Relaxed structures: Pnma GeSe(100) on P42/mnm MnF2(110)

4 cells of GeSe(100) on 3 of MnF2(110), with [010] along [1-11]; the film is strained by +1.8% and −4.2% in the plane and +0.7% along its normal. The learned potential PET-MAD placed the film on the substrate, for up to three pairs of terminations. DFT then relaxed up to 6 Å on each side of the interface, with the rest of the substrate held and the rest of the film rigid, and the same atoms of each slab alone.

The interface (72 F, 40 Ge, 36 Mn and 40 Se atoms), relaxed in r2SCAN+rVV10:
188
Lattice="3.2897 6.8383 0 -6.5793 6.8383 0 0 0 60.48" pbc="T T F"
F 0 0 6.913
F -3.29 6.838 6.913
F 0 6.838 6.913
F -1.645 2.078 8.253
Mn -3.29 3.419 8.253
Mn 0 3.419 8.253
F -1.645 4.76 8.253
F 1.645 4.76 8.253
Mn -4.935 6.838 8.253
Mn -1.645 6.838 8.253
Mn 1.645 6.838 8.253
F -4.934 8.917 8.253
F -1.645 8.917 8.253
Mn -3.29 10.258 8.253
F -1.645 11.598 8.253
F 0 0 9.594
F -3.29 6.838 9.594
F 0 6.838 9.594
F -3.29 3.419 10.332
F 0 3.419 10.332
F -3.29 10.258 10.332
Mn 0 0 11.673
Mn -1.645 3.419 11.673
Mn 1.645 3.419 11.673
F -4.935 5.497 11.673
F -1.645 5.497 11.673
F 1.645 5.497 11.673
Mn -3.29 6.838 11.673
Mn 0 6.838 11.673
F -4.934 8.179 11.673
F -1.645 8.179 11.673
F 1.645 8.179 11.673
Mn -1.645 10.257 11.673
F -3.29 3.419 13.013
F 0 3.419 13.013
F -3.29 10.258 13.013
F 0 0 13.751
F -3.29 6.838 13.751
F 0 6.838 13.751
F -1.645 2.078 15.092
Mn -3.29 3.419 15.092
Mn 0 3.419 15.092
F -1.645 4.76 15.092
F 1.645 4.76 15.092
Mn -4.935 6.838 15.092
Mn -1.645 6.838 15.092
Mn 1.645 6.838 15.092
F -4.934 8.917 15.092
F -1.645 8.917 15.092
Mn -3.29 10.258 15.092
F -1.645 11.598 15.092
F 0 0 16.433
F -3.29 6.838 16.433
F 0 6.838 16.433
F -3.29 3.419 17.17
F 0 3.419 17.17
F -3.29 10.258 17.17
Mn 0 0 18.511
Mn -1.645 3.419 18.511
Mn 1.645 3.419 18.511
F -4.935 5.497 18.511
F -1.645 5.497 18.511
F 1.645 5.497 18.511
Mn -3.29 6.838 18.511
Mn 0 6.838 18.511
F -4.934 8.179 18.511
F -1.645 8.179 18.511
F 1.645 8.179 18.511
Mn -1.645 10.257 18.511
F -3.29 3.419 19.852
F 0 3.419 19.852
F -3.29 10.258 19.852
F 0 0 20.589
F -3.29 6.838 20.589
F 0 6.838 20.589
F -1.641 2.069 21.919
Mn -3.285 3.422 21.911
Mn 0.003 3.423 21.925
F -1.642 4.776 21.92
F 1.647 4.774 21.915
Mn -1.643 6.843 21.937
F -4.934 8.908 21.917
F -1.641 8.91 21.915
Mn -3.288 10.261 21.912
F -1.641 11.614 21.921
Mn -4.94 6.843 21.958
Mn 1.654 6.84 21.953
F 0.003 6.838 23.321
F -3.283 6.858 23.324
F 0 0.004 23.353
F -3.27 3.42 23.953
F 0.002 3.433 23.973
F -3.287 10.264 23.951
Mn -1.633 10.275 25.32
Mn -1.651 3.441 25.357
F 1.667 5.55 25.432
Mn 0.017 6.827 25.393
Mn -3.28 6.892 25.401
F -4.943 8.143 25.431
F -1.605 8.134 25.44
Mn -4.91 10.259 25.366
F -4.897 5.58 25.463
F -1.65 5.582 25.469
Mn -6.565 6.841 25.466
F 1.643 8.129 25.521
F -3.298 3.48 26.536
F 0.003 3.48 26.535
F -3.25 10.205 26.523
Ge 0.833 5.737 28.624
Se 3.2 6.795 28.615
Ge -3.141 7.498 28.642
Ge -1.526 10.974 28.716
Ge -0.856 2.465 28.772
Se -0.837 8.518 28.916
Se 1.544 3.354 29.035
Se -2.427 5.094 28.985
Se 0.447 5.963 31.125
Se -3.77 7.646 31.078
Ge -6.145 6.657 31.185
Se -2.093 11.089 31.214
Se -1.28 2.497 31.296
Ge -0.363 8.359 31.428
Ge -1.92 4.957 31.475
Ge -4.464 10.072 31.488
Ge 0.415 1.941 34.179
Ge 2.06 5.361 34.179
Ge -2.052 7.07 34.179
Ge -0.407 10.489 34.179
Se -0.303 4.348 34.439
Se -4.415 6.058 34.439
Se 1.342 7.767 34.439
Se -2.77 9.477 34.439
Se -3.183 3.492 36.69
Se -1.538 6.911 36.69
Se -5.65 8.62 36.69
Se -4.005 12.04 36.69
Ge -0.822 4.503 36.953
Ge -4.934 6.213 36.953
Ge 0.823 7.922 36.953
Ge -3.29 9.632 36.953
Ge -0.704 2.415 39.664
Ge 0.941 5.834 39.664
Ge -3.171 7.544 39.664
Ge -1.526 10.963 39.664
Se -2.451 5.141 39.93
Se -6.563 6.851 39.93
Se -0.806 8.56 39.93
Se -4.918 10.27 39.93
Se -1.216 2.577 42.174
Se 0.428 5.996 42.174
Se -3.684 7.706 42.174
Se -2.039 11.125 42.174
Ge -1.937 4.982 42.44
Ge -6.049 6.691 42.44
Ge -0.292 8.401 42.44
Ge -4.404 10.111 42.44
Ge 0.415 1.941 45.155
Ge 2.06 5.361 45.155
Ge -2.052 7.07 45.155
Ge -0.407 10.489 45.155
Se -0.303 4.348 45.416
Se -4.415 6.058 45.416
Se 1.342 7.767 45.416
Se -2.77 9.477 45.416
Se -3.183 3.492 47.666
Se -1.538 6.911 47.666
Se -5.65 8.62 47.666
Se -4.005 12.04 47.666
Ge -0.822 4.503 47.929
Ge -4.934 6.213 47.929
Ge 0.823 7.922 47.929
Ge -3.29 9.632 47.929
Ge -0.73 2.33 50.783
Ge 0.915 5.749 50.783
Ge -3.197 7.459 50.783
Ge -1.552 10.878 50.783
Se -2.46 5.043 50.991
Se -0.815 8.462 50.991
Se -4.927 10.172 50.991
Se -3.283 13.591 50.991
Se -1.241 2.482 53.27
Se 0.404 5.901 53.27
Se -3.709 7.611 53.27
Se -2.064 11.03 53.27
Ge -1.972 4.909 53.473
Ge -6.084 6.619 53.473
Ge -0.327 8.328 53.473
Ge -4.439 10.038 53.473

The strained slab of Pnma GeSe(100) alone (40 Ge and 40 Se atoms), relaxed in r2SCAN+rVV10:
80
Lattice="3.2897 6.8383 0 -6.5793 6.8383 0 0 0 38.4" pbc="T T F"
Ge -0.768 2.428 6.821
Ge 0.876 5.846 6.82
Ge -3.236 7.556 6.818
Ge -1.592 10.975 6.821
Se 1.605 3.414 7.008
Se -2.507 5.124 7.008
Se 3.25 6.834 7.009
Se -0.862 8.543 7.008
Se -1.265 2.562 9.297
Se 0.381 5.98 9.298
Se -3.733 7.69 9.295
Se -2.087 11.109 9.298
Ge -2 4.987 9.505
Ge -6.112 6.695 9.505
Ge -0.355 8.406 9.505
Ge -4.467 10.115 9.504
Ge 0.392 2.031 12.323
Ge 2.037 5.45 12.323
Ge -2.075 7.16 12.323
Ge -0.431 10.579 12.323
Se -0.326 4.438 12.583
Se -4.439 6.147 12.583
Se 1.318 7.857 12.583
Se -2.794 9.567 12.583
Se -3.207 3.581 14.834
Se -1.562 7 14.834
Se -5.674 8.71 14.834
Se -4.029 12.129 14.834
Ge -0.846 4.592 15.096
Ge -4.958 6.302 15.096
Ge 0.799 8.012 15.096
Ge -3.313 9.721 15.096
Ge -0.727 2.505 17.808
Ge 0.918 5.924 17.808
Ge -3.195 7.633 17.808
Ge -1.55 11.053 17.808
Se -0.007 0.102 18.074
Se 1.637 3.521 18.074
Se -2.475 5.231 18.074
Se -0.83 8.65 18.074
Se -1.24 2.667 20.317
Se 0.405 6.086 20.317
Se -3.707 7.795 20.317
Se -2.062 11.214 20.317
Ge -1.96 5.071 20.584
Ge -6.073 6.781 20.584
Ge -0.315 8.491 20.584
Ge -4.428 10.2 20.584
Ge 0.392 2.031 23.299
Ge 2.037 5.45 23.299
Ge -2.075 7.16 23.299
Ge -0.431 10.579 23.299
Se -0.326 4.438 23.56
Se -4.439 6.147 23.56
Se 1.318 7.857 23.56
Se -2.794 9.567 23.56
Se -3.207 3.581 25.81
Se -1.562 7 25.81
Se -5.674 8.71 25.81
Se -4.029 12.129 25.81
Ge -0.846 4.592 26.073
Ge -4.958 6.302 26.073
Ge 0.799 8.012 26.073
Ge -3.313 9.721 26.073
Ge -0.754 2.42 28.926
Ge 0.891 5.839 28.926
Ge -3.221 7.548 28.926
Ge -1.576 10.967 28.926
Se 1.628 3.423 29.135
Se -2.484 5.133 29.135
Se 3.273 6.842 29.135
Se -0.839 8.552 29.135
Se -1.265 2.571 31.414
Se 0.38 5.991 31.414
Se -3.732 7.7 31.414
Se -2.088 11.119 31.414
Ge -1.996 4.998 31.617
Ge -6.108 6.708 31.617
Ge -0.351 8.418 31.617
Ge -4.463 10.127 31.617
